Relaxed structures from a DFT study of the Σ25 (430)[001] symmetric tilt grain boundary in fcc Au

They can include metastable forms and reference structures, such as a clean host or a free molecule. Learned potentials proposed many of the starting structures, and made any amorphous part.

One form of the boundary (Au122), relaxed in r2SCAN:
122
Lattice="8.249 0 0 -2.0622 10.3112 0 0 0 25.6756" pbc="T T T"
Au 2.035 0.004 0.512
Au 4.151 10.308 0.509
Au 6.197 2.841 1.082
Au 2.051 2.851 1.091
Au 2.069 5.79 1.269
Au 6.18 5.777 1.256
Au 2.061 8.704 1.523
Au 6.186 8.717 1.672
Au -0.001 1.229 2.304
Au 4.123 1.176 2.358
Au -0.013 4.111 2.631
Au 4.135 4.085 2.626
Au -0.039 7.06 2.784
Au 4.159 7.064 2.782
Au -0.033 9.963 3.526
Au 4.153 9.966 3.526
Au 2.073 2.446 4.004
Au 6.173 2.454 4.002
Au 2.07 5.347 4.102
Au 6.175 5.398 4.131
Au 2.06 8.304 4.264
Au 6.185 8.354 4.595
Au -0.003 0.866 5.298
Au 4.121 0.698 5.368
Au -0.014 3.742 5.523
Au 4.131 3.691 5.526
Au 0.027 6.767 5.577
Au 4.092 6.769 5.578
Au 2.092 2.026 6.93
Au 6.15 2.019 6.93
Au 2.068 5.168 6.93
Au 6.175 5.229 6.93
Au 2.061 8.566 6.93
Au -0.6 9.335 6.93
Au 4.73 9.327 6.93
Au -0.014 3.742 8.336
Au 4.131 3.691 8.334
Au 0.027 6.767 8.282
Au 4.092 6.769 8.282
Au 4.121 0.698 8.491
Au -0.003 0.866 8.561
Au 6.185 8.354 9.264
Au 2.06 8.304 9.595
Au 6.175 5.398 9.729
Au 2.07 5.347 9.758
Au 2.073 2.446 9.855
Au 6.173 2.454 9.857
Au -0.033 9.963 10.333
Au 4.153 9.966 10.333
Au -0.039 7.06 11.075
Au 4.159 7.064 11.077
Au -0.013 4.111 11.228
Au 4.135 4.085 11.233
Au 4.123 1.176 11.502
Au -0.001 1.229 11.556
Au 6.186 8.717 12.187
Au 2.061 8.704 12.336
Au 2.069 5.79 12.591
Au 6.18 5.777 12.603
Au 6.197 2.841 12.777
Au 2.051 2.851 12.768
Au 2.035 0.004 13.347
Au 4.151 10.308 13.35
Au -0.01 7.47 13.92
Au 4.136 7.461 13.928
Au 0.007 4.534 14.094
Au 4.118 4.522 14.106
Au 4.125 1.608 14.361
Au 0 1.594 14.51
Au 6.188 9.082 15.141
Au 2.064 9.135 15.195
Au 2.052 6.227 15.464
Au 6.2 6.2 15.469
Au 2.027 3.248 15.619
Au 6.225 3.251 15.622
Au 2.033 0.345 16.364
Au 6.22 0.348 16.364
Au 0.013 7.857 16.84
Au 4.113 7.865 16.842
Au 4.117 4.964 16.939
Au 0.012 4.913 16.968
Au 4.127 2.008 17.101
Au 0.002 1.957 17.433
Au 6.189 9.445 18.136
Au 2.066 9.613 18.206
Au 2.095 3.542 18.415
Au 6.16 3.544 18.415
Au 2.055 6.62 18.363
Au 6.2 6.569 18.361
Au 1.456 0.984 19.767
Au 6.786 0.976 19.767
Au 4.126 1.746 19.767
Au 0.012 5.083 19.767
Au 4.119 5.144 19.767
Au 0.037 8.292 19.767
Au 4.094 8.285 19.767
Au 2.095 3.542 21.119
Au 6.16 3.544 21.12
Au 2.055 6.62 21.171
Au 6.2 6.569 21.174
Au 2.066 9.613 21.328
Au 6.189 9.445 21.399
Au 0.002 1.957 22.102
Au 4.127 2.008 22.433
Au 0.012 4.913 22.566
Au 4.117 4.964 22.595
Au 0.013 7.857 22.695
Au 4.113 7.865 22.693
Au 2.033 0.345 23.171
Au 6.22 0.348 23.171
Au 2.027 3.248 23.915
Au 6.225 3.251 23.913
Au 2.052 6.227 24.071
Au 6.2 6.2 24.066
Au 2.064 9.135 24.339
Au 6.188 9.082 24.393
Au 0 1.594 25.025
Au 4.125 1.608 25.174
Au 0.007 4.534 25.441
Au 4.118 4.522 25.428
Au -0.01 7.47 25.615
Au 4.136 7.461 25.606

One form of the boundary (Au62), relaxed in r2SCAN:
62
Lattice="4.1245 0 0 2.0622 10.3112 0 0 0 25.9392" pbc="T T T"
Au 4.124 10.145 0.476
Au 2.062 2.65 1.042
Au 2.062 5.567 1.172
Au 2.062 8.521 1.431
Au 4.124 1.036 2.308
Au 4.124 3.912 2.573
Au 4.124 6.869 2.653
Au 4.124 9.888 3.532
Au 2.062 2.3 4.016
Au 2.062 5.215 4.049
Au 2.062 8.179 4.142
Au 4.124 0.547 5.474
Au 4.124 3.638 5.474
Au 4.124 6.673 5.474
Au 2.062 8.179 6.807
Au 2.062 2.3 6.933
Au 2.062 5.215 6.899
Au 4.124 9.888 7.416
Au 4.124 6.869 8.296
Au 4.124 3.912 8.375
Au 4.124 1.036 8.64
Au 2.062 8.521 9.517
Au 2.062 5.567 9.776
Au 2.062 2.65 9.907
Au 4.124 10.145 10.472
Au 4.124 7.256 11.122
Au 4.124 4.315 11.27
Au 4.124 1.412 11.585
Au 2.062 8.899 12.334
Au 2.062 5.996 12.649
Au 2.062 3.056 12.796
Au 2.062 0.166 13.446
Au 4.124 7.661 14.011
Au 4.124 4.744 14.142
Au 4.124 1.79 14.401
Au 2.062 9.275 15.278
Au 2.062 6.399 15.543
Au 2.062 3.443 15.622
Au 2.062 0.423 16.502
Au 4.124 5.096 17.019
Au 4.124 8.011 16.985
Au 4.124 2.133 17.111
Au 2.062 3.638 18.444
Au 2.062 6.673 18.444
Au 2.062 9.764 18.444
Au 4.124 2.133 19.776
Au 4.124 5.096 19.869
Au 4.124 8.011 19.902
Au 2.062 0.423 20.386
Au 2.062 3.443 21.266
Au 2.062 6.399 21.345
Au 2.062 9.275 21.61
Au 4.124 1.79 22.487
Au 4.124 4.744 22.746
Au 4.124 7.661 22.876
Au 2.062 0.166 23.442
Au 2.062 3.056 24.091
Au 2.062 5.996 24.239
Au 2.062 8.899 24.554
Au 4.124 1.412 25.303
Au 4.124 4.315 25.618
Au 4.124 7.256 25.766

One form of the boundary (Au126), relaxed in r2SCAN:
126
Lattice="8.249 0 0 -2.0622 10.3112 0 0 0 26.4365" pbc="T T T"
Au 2.067 0.133 0.366
Au 6.187 0.21 0.639
Au 2.064 3.081 1.004
Au 6.186 3.117 0.997
Au 2.071 5.973 1.203
Au 6.178 5.98 1.187
Au 2.067 8.839 1.53
Au 6.183 8.842 1.53
Au 0.004 1.469 2.25
Au 4.12 1.472 2.25
Au 0.009 4.331 2.593
Au 4.116 4.339 2.577
Au 0 7.194 2.783
Au 4.122 7.23 2.777
Au 0 10.101 3.141
Au 4.12 10.178 3.414
Au 2.062 2.654 3.947
Au 6.185 2.735 3.921
Au 2.075 5.55 4.147
Au 6.171 5.584 4.133
Au 2.088 8.485 4.364
Au 6.156 8.493 4.367
Au -0.027 1.136 5.183
Au 4.147 1.143 5.186
Au 0.017 3.941 5.559
Au 4.107 3.957 5.551
Au 0.005 6.808 5.65
Au 4.115 6.869 5.682
Au 0.001 9.764 5.848
Au 4.121 9.839 6.247
Au 6.183 2.383 6.897
Au 2.06 2.172 6.978
Au 2.07 5.178 7.083
Au 6.172 5.24 7.077
Au 2.032 8.23 7.15
Au 6.211 8.233 7.15
Au 4.691 0.54 8.499
Au 7.681 0.545 8.499
Au 4.082 3.548 8.499
Au 0.036 3.553 8.499
Au 0.006 6.643 8.499
Au 4.112 6.706 8.499
Au -0.003 9.999 8.499
Au 2.032 8.23 9.848
Au 6.211 8.233 9.848
Au 2.07 5.178 9.915
Au 6.172 5.24 9.921
Au 2.06 2.172 10.02
Au 6.183 2.383 10.102
Au 4.121 9.839 10.752
Au 0.001 9.764 11.151
Au 0.005 6.808 11.348
Au 4.115 6.869 11.317
Au 0.017 3.941 11.44
Au 4.107 3.957 11.447
Au -0.027 1.136 11.815
Au 4.147 1.143 11.813
Au 2.088 8.485 12.634
Au 6.156 8.493 12.632
Au 2.075 5.55 12.851
Au 6.171 5.584 12.866
Au 2.062 2.654 13.051
Au 6.185 2.735 13.078
Au 4.12 10.178 13.584
Au 0 10.101 13.857
Au 0 7.194 14.215
Au 4.122 7.23 14.222
Au 0.009 4.331 14.405
Au 4.116 4.339 14.421
Au 0.004 1.469 14.748
Au 4.12 1.472 14.748
Au 2.067 8.839 15.468
Au 6.183 8.842 15.468
Au 2.071 5.973 15.796
Au 6.178 5.98 15.811
Au 2.064 3.081 15.995
Au 6.186 3.117 16.001
Au 6.187 0.21 16.359
Au 2.067 0.133 16.633
Au 0.001 7.576 17.139
Au 4.125 7.657 17.166
Au 0.016 4.727 17.351
Au 4.111 4.761 17.365
Au 0.031 1.819 17.585
Au 4.099 1.826 17.583
Au 2.04 9.168 18.404
Au 6.214 9.175 18.401
Au 2.08 6.354 18.769
Au 6.169 6.37 18.777
Au 2.072 3.442 18.9
Au 6.182 3.503 18.868
Au 6.186 0.547 19.066
Au 2.066 0.473 19.465
Au 0.003 7.928 20.115
Au 4.127 8.139 20.197
Au 0.014 5.071 20.295
Au 4.117 5.133 20.302
Au -0.025 2.078 20.368
Au 4.155 2.081 20.368
Au 6.19 0.312 21.717
Au 2.074 3.605 21.717
Au 6.181 3.669 21.717
Au 2.105 6.763 21.717
Au 6.151 6.758 21.717
Au -1.495 9.766 21.717
Au 1.496 9.772 21.717
Au -0.025 2.078 23.067
Au 4.155 2.081 23.067
Au 0.014 5.071 23.14
Au 4.117 5.133 23.133
Au 4.127 8.139 23.238
Au 0.003 7.928 23.32
Au 2.066 0.473 23.97
Au 6.186 0.547 24.369
Au 2.072 3.442 24.535
Au 6.182 3.503 24.567
Au 2.08 6.354 24.666
Au 6.169 6.37 24.658
Au 2.04 9.168 25.031
Au 6.214 9.175 25.034
Au 0.031 1.819 25.85
Au 4.099 1.826 25.852
Au 0.016 4.727 26.084
Au 4.111 4.761 26.07
Au 0.001 7.576 26.296
Au 4.125 7.657 26.269

One form of the boundary (Au62), relaxed in r2SCAN:
62
Lattice="4.1245 0 0 2.0622 10.3112 0 0 0 25.939" pbc="T T T"
Au 5.156 9.471 0.032
Au 3.093 2.1 0.18
Au 3.093 4.99 0.83
Au 3.093 7.807 1.395
Au 1.031 0.413 1.526
Au 1.031 3.367 1.784
Au 5.156 6.193 2.662
Au 5.156 9.07 2.927
Au 3.093 1.715 3.006
Au 3.093 4.735 3.886
Au 1.031 0.062 4.403
Au 3.093 7.458 4.369
Au 1.031 3.025 4.495
Au 3.093 1.52 5.828
Au 5.156 5.706 5.828
Au 5.156 8.797 5.828
Au 1.031 3.025 7.16
Au 1.031 0.062 7.253
Au 3.093 7.458 7.286
Au 3.093 4.735 7.769
Au 3.093 1.715 8.649
Au 5.156 9.07 8.729
Au 5.156 6.193 8.993
Au 1.031 3.367 9.871
Au 1.031 0.413 10.13
Au 3.093 7.807 10.26
Au 3.093 4.99 10.826
Au 3.093 2.1 11.475
Au 5.156 9.471 11.623
Au 5.156 6.567 11.938
Au 1.031 3.744 12.687
Au 1.031 0.84 13.002
Au 3.093 8.211 13.15
Au 3.093 5.321 13.799
Au 3.093 2.505 14.365
Au 5.156 9.899 14.495
Au 5.156 6.944 14.754
Au 1.031 4.118 15.631
Au 1.031 1.242 15.896
Au 3.093 8.596 15.976
Au 3.093 5.576 16.856
Au 3.093 2.853 17.339
Au 5.156 10.249 17.372
Au 5.156 7.286 17.465
Au 1.031 1.514 18.797
Au 1.031 4.606 18.797
Au 3.093 8.791 18.797
Au 5.156 7.286 20.13
Au 5.156 10.249 20.222
Au 3.093 2.853 20.256
Au 3.093 5.576 20.738
Au 3.093 8.596 21.619
Au 1.031 1.242 21.698
Au 1.031 4.118 21.963
Au 5.156 6.944 22.84
Au 5.156 9.899 23.099
Au 3.093 2.505 23.229
Au 3.093 5.321 23.795
Au 3.093 8.211 24.445
Au 1.031 0.84 24.592
Au 1.031 3.744 24.907
Au 5.156 6.567 25.657

One form of the boundary (Au60), relaxed in r2SCAN:
60
Lattice="4.1245 0 0 2.0622 10.3112 0 0 0 25.2841" pbc="T T T"
Au 3.093 9.236 0.063
Au 1.031 1.946 0.284
Au 1.031 4.74 1.074
Au 5.156 7.568 1.411
Au 3.093 0.237 1.523
Au 3.093 3.255 2.301
Au 3.093 5.955 2.844
Au 3.093 8.871 2.907
Au 1.031 1.561 2.992
Au 3.093 0.031 4.321
Au 1.031 4.216 4.321
Au 5.156 7.277 4.321
Au 1.031 1.561 5.651
Au 3.093 8.871 5.736
Au 3.093 5.955 5.799
Au 3.093 3.255 6.342
Au 3.093 0.237 7.12
Au 5.156 7.568 7.232
Au 1.031 4.74 7.568
Au 1.031 1.946 8.359
Au 3.093 9.236 8.58
Au 3.093 6.331 8.846
Au 3.093 3.571 9.425
Au 3.093 0.648 9.901
Au 5.156 7.962 10.117
Au 1.031 5.156 10.642
Au 1.031 2.349 11.168
Au 3.093 9.663 11.384
Au 3.093 6.74 11.859
Au 3.093 3.98 12.439
Au 3.093 1.075 12.705
Au 5.156 8.365 12.926
Au 5.156 5.571 13.717
Au 1.031 2.743 14.053
Au 3.093 10.074 14.165
Au 3.093 7.056 14.943
Au 3.093 1.44 15.549
Au 3.093 4.356 15.486
Au 5.156 8.75 15.634
Au 1.031 3.034 16.963
Au 5.156 6.095 16.963
Au 3.093 10.28 16.963
Au 5.156 8.75 18.293
Au 3.093 1.44 18.378
Au 3.093 4.356 18.441
Au 3.093 7.056 18.984
Au 3.093 10.074 19.762
Au 1.031 2.743 19.874
Au 5.156 5.571 20.21
Au 5.156 8.365 21.001
Au 3.093 1.075 21.222
Au 3.093 3.98 21.488
Au 3.093 6.74 22.067
Au 3.093 9.663 22.543
Au 1.031 2.349 22.759
Au 1.031 5.156 23.284
Au 5.156 7.962 23.81
Au 3.093 0.648 24.026
Au 3.093 3.571 24.501
Au 3.093 6.331 25.081

One form of the boundary (Au62), relaxed in r2SCAN:
62
Lattice="4.1245 0 0 -2.0622 10.3112 0 0 0 25.9373" pbc="T T T"
Au 2.062 1.411 0.614
Au 2.062 4.315 0.928
Au 2.062 7.256 1.076
Au 2.062 10.145 1.726
Au 0 2.65 2.291
Au 0 5.567 2.422
Au 0 8.522 2.68
Au 2.063 1.036 3.559
Au 2.063 3.912 3.822
Au 2.062 6.87 3.901
Au 2.063 9.89 4.785
Au 0 2.302 5.265
Au 0 5.217 5.298
Au 0 8.179 5.391
Au 2.063 0.548 6.723
Au 2.063 3.64 6.723
Au 2.063 6.674 6.723
Au 0 5.217 8.148
Au 0 8.179 8.056
Au 0 2.302 8.182
Au 2.063 9.89 8.661
Au 2.062 6.87 9.545
Au 2.063 3.912 9.624
Au 2.063 1.036 9.888
Au 0 8.522 10.766
Au 0 5.567 11.025
Au 0 2.65 11.155
Au 2.062 10.145 11.72
Au 2.062 7.256 12.371
Au 2.062 4.315 12.518
Au 2.062 1.411 12.833
Au 0 8.9 13.582
Au 0 5.996 13.897
Au 0 3.055 14.044
Au 0 0.166 14.695
Au 2.062 7.661 15.26
Au 2.062 4.744 15.39
Au 2.062 1.79 15.649
Au 0 9.276 16.527
Au 0 6.399 16.791
Au 0 3.441 16.87
Au 0 0.421 17.754
Au 2.062 8.009 18.234
Au 2.062 5.094 18.267
Au 2.062 2.132 18.359
Au 0 3.637 19.692
Au 0 6.671 19.692
Au -0.001 9.763 19.692
Au 2.062 2.132 21.024
Au 2.062 5.094 21.117
Au 2.062 8.009 21.15
Au 0 0.421 21.63
Au 0 3.441 22.514
Au 0 6.399 22.593
Au 0 9.276 22.857
Au 2.062 1.79 23.735
Au 2.062 4.744 23.993
Au 2.062 7.661 24.124
Au 0 0.166 24.689
Au 0 3.055 25.339
Au 0 5.996 25.487
Au 0 8.9 25.801

The cleaved cell (Au122), relaxed in r2SCAN:
122
Lattice="8.249 0 0 -2.0622 10.3112 0 0 0 38.6756" pbc="T T F"
Au 4.099 3.605 6.664
Au 4.114 0.776 6.92
Au 2.059 8.271 7.372
Au 6.112 5.24 7.628
Au 2.137 5.426 7.602
Au 1.956 2.388 7.827
Au 6.302 2.365 7.804
Au -0.065 9.85 8.256
Au 4.195 9.872 8.26
Au -0.105 6.964 8.536
Au 4.221 7.072 8.663
Au 0.034 4.092 8.93
Au 4.079 4.212 9.341
Au 0.004 1.187 9.404
Au 4.137 1.276 9.63
Au 6.215 8.672 9.853
Au 2.078 8.726 10.148
Au 2.012 5.902 10.449
Au 6.226 5.887 10.408
Au 1.973 2.927 10.723
Au 6.271 2.928 10.706
Au 2.012 0.036 11.22
Au 6.252 0.031 11.233
Au -0.023 7.536 11.685
Au 4.157 7.521 11.696
Au -0.011 4.627 11.955
Au 4.126 4.643 12.053
Au 4.12 1.707 12.32
Au 0.005 1.655 12.422
Au 6.193 9.136 12.979
Au 2.056 9.201 13.002
Au 2.044 6.34 13.322
Au 6.206 6.298 13.313
Au 6.238 3.347 13.535
Au 2.009 3.36 13.539
Au 2.033 0.43 14.228
Au 6.213 0.429 14.213
Au 0.01 7.95 14.688
Au 4.112 7.949 14.675
Au 0.007 5.023 14.85
Au 4.111 5.072 14.835
Au 4.125 2.102 15.015
Au -0.006 2.041 15.327
Au 6.178 9.533 15.996
Au 2.07 9.685 16.044
Au 6.201 6.673 16.238
Au 2.089 3.634 16.317
Au 6.157 3.64 16.313
Au 2.05 6.733 16.251
Au 0.036 8.414 17.647
Au 1.436 1.059 17.658
Au 6.778 1.052 17.661
Au 4.107 1.772 17.654
Au 0.012 5.176 17.651
Au 4.112 5.25 17.653
Au 4.086 8.39 17.652
Au 2.094 3.622 19.004
Au 6.155 3.631 18.997
Au 2.048 6.715 19.057
Au 6.2 6.656 19.051
Au 6.181 9.513 19.294
Au 2.062 9.668 19.258
Au -0.006 2.024 19.985
Au 4.128 2.079 20.302
Au 0.009 5 20.452
Au 4.116 5.038 20.483
Au 0.008 7.928 20.614
Au 4.113 7.923 20.619
Au 2.039 0.41 21.073
Au 6.207 0.404 21.071
Au 2.021 3.325 21.777
Au 6.233 3.327 21.771
Au 2.054 6.297 21.966
Au 6.199 6.279 21.966
Au 6.187 9.124 22.296
Au 2.062 9.167 22.289
Au -0.002 1.635 22.88
Au 4.122 1.671 23.017
Au 0.001 4.61 23.32
Au 4.126 4.589 23.307
Au 0.007 7.506 23.577
Au 4.119 7.495 23.578
Au 2.052 0.017 24.058
Au 6.189 0.017 24.054
Au 2.044 2.906 24.599
Au 6.2 2.91 24.593
Au 2.074 5.827 24.864
Au 6.173 5.835 24.865
Au 2.065 8.713 25.256
Au 6.181 8.702 25.251
Au -0.002 1.242 25.764
Au 4.121 1.233 25.824
Au 4.122 4.133 26.184
Au 0.001 4.161 26.166
Au 4.107 7.041 26.489
Au 0.01 7.06 26.455
Au 0.015 9.909 26.996
Au 4.108 9.922 26.99
Au 2.096 2.464 27.46
Au 6.155 2.466 27.46
Au 6.166 5.347 27.754
Au 2.082 5.353 27.784
Au 6.152 8.298 28.133
Au 2.088 8.288 28.171
Au 0.001 0.815 28.573
Au 4.137 0.756 28.815
Au 0.015 3.771 28.967
Au 4.116 3.619 29.172
Au -0.043 6.667 29.232
Au 4.156 6.564 29.298
Au 0.091 9.456 30.016
Au 4.052 9.401 30.051
Au 2.134 1.966 30.372
Au 6.122 1.958 30.364
Au 6.085 4.782 30.755
Au 2.207 4.744 30.87
Au 2.014 7.679 30.994
Au 6.268 7.873 31.084
Au -0.003 0.387 31.331
Au -0.006 3.186 31.687
Au -0.019 6.023 31.913
Au 4.182 6.336 32.012

The cleaved cell (Au122), relaxed in r2SCAN:
122
Lattice="8.249 0 0 -2.0622 10.3112 0 0 0 38.6756" pbc="T T F"
Au 0.145 5.889 6.528
Au 0.046 3.148 6.861
Au 0.022 0.392 7.277
Au 2.029 7.629 7.564
Au 2.278 4.765 7.796
Au 6.222 4.78 7.838
Au 2.217 1.942 8.135
Au 6.109 1.909 8.112
Au 4.055 9.364 8.44
Au 0.064 9.436 8.526
Au 4.276 6.53 8.821
Au -0.119 6.668 9.139
Au 4.198 3.612 9.328
Au 0.081 3.758 9.587
Au 4.169 0.754 9.743
Au 0.035 0.826 9.969
Au 6.112 8.292 10.162
Au 2.11 8.252 10.299
Au 2.15 5.399 10.693
Au 6.148 5.405 10.69
Au 6.196 2.486 11.046
Au 2.148 2.49 11.053
Au 0.026 9.892 11.492
Au 4.138 9.906 11.495
Au 0.008 7.059 11.939
Au 4.144 7.058 11.929
Au 0.014 4.191 12.332
Au 4.16 4.154 12.306
Au 4.152 1.237 12.663
Au 0.022 1.262 12.741
Au 2.081 8.707 13.194
Au 6.202 8.703 13.177
Au 2.094 5.85 13.583
Au 6.189 5.856 13.584
Au 2.072 2.925 13.9
Au 6.219 2.921 13.912
Au 2.064 0.019 14.415
Au 6.213 0.017 14.423
Au 0.015 7.509 14.857
Au 4.136 7.507 14.885
Au 0.019 4.626 15.153
Au 4.141 4.606 15.17
Au 4.137 1.674 15.459
Au 0.019 1.644 15.609
Au 6.196 9.133 16.169
Au 2.069 9.176 16.164
Au 2.066 6.311 16.489
Au 6.205 6.289 16.487
Au 2.032 3.343 16.71
Au 6.249 3.336 16.714
Au 2.051 0.413 17.415
Au 6.21 0.409 17.414
Au 0.012 7.932 17.839
Au 4.109 7.936 17.861
Au 0.015 5.012 18.017
Au 4.122 5.051 17.999
Au 4.132 2.088 18.175
Au 0.004 2.023 18.499
Au 6.176 9.51 19.169
Au 2.055 9.669 19.223
Au 2.04 6.711 19.396
Au 6.197 6.651 19.395
Au 2.095 3.624 19.48
Au 6.16 3.631 19.478
Au 1.43 1.046 20.832
Au 6.771 1.048 20.81
Au 4.1 1.783 20.825
Au 0.003 5.167 20.82
Au 4.098 5.247 20.829
Au 0.015 8.396 20.816
Au 4.078 8.372 20.825
Au 2.069 3.617 22.169
Au 6.13 3.629 22.163
Au 2.029 6.717 22.206
Au 6.185 6.661 22.213
Au 2.057 9.68 22.398
Au 6.156 9.519 22.473
Au -0.037 2.027 23.149
Au 4.104 2.08 23.47
Au -0.017 4.994 23.616
Au 4.088 5.049 23.644
Au -0.012 7.928 23.767
Au 4.085 7.932 23.779
Au 2.008 0.411 24.221
Au 6.186 0.41 24.267
Au 6.204 3.33 24.95
Au 1.99 3.322 24.953
Au 2.008 6.302 25.132
Au 6.181 6.271 25.137
Au 2.021 9.184 25.446
Au 6.173 9.129 25.477
Au -0.033 1.632 26.061
Au 4.112 1.692 26.177
Au 4.092 4.631 26.443
Au -0.027 4.593 26.504
Au -0.04 7.494 26.749
Au 4.099 7.52 26.681
Au 2.017 0.053 27.225
Au 6.187 0.019 27.27
Au 1.979 2.899 27.777
Au 6.237 2.894 27.777
Au 1.977 5.832 28.048
Au 6.22 5.842 28.064
Au 1.967 8.723 28.356
Au 6.226 8.732 28.417
Au 4.101 1.224 28.9
Au 0.001 1.196 29.107
Au 4.112 4.202 29.184
Au -0.016 4.07 29.486
Au 4.065 7.128 29.451
Au 0.013 6.967 29.848
Au -0.097 9.844 30.343
Au 4.19 9.94 30.287
Au 1.971 2.421 30.672
Au 6.236 2.437 30.674
Au 1.942 5.295 30.998
Au 6.271 5.26 31.018
Au 6.12 8.117 31.198
Au 2.097 8.29 31.239
Au 4.095 0.84 31.626
Au 4.089 3.691 31.923
Au 4.085 6.52 32.147
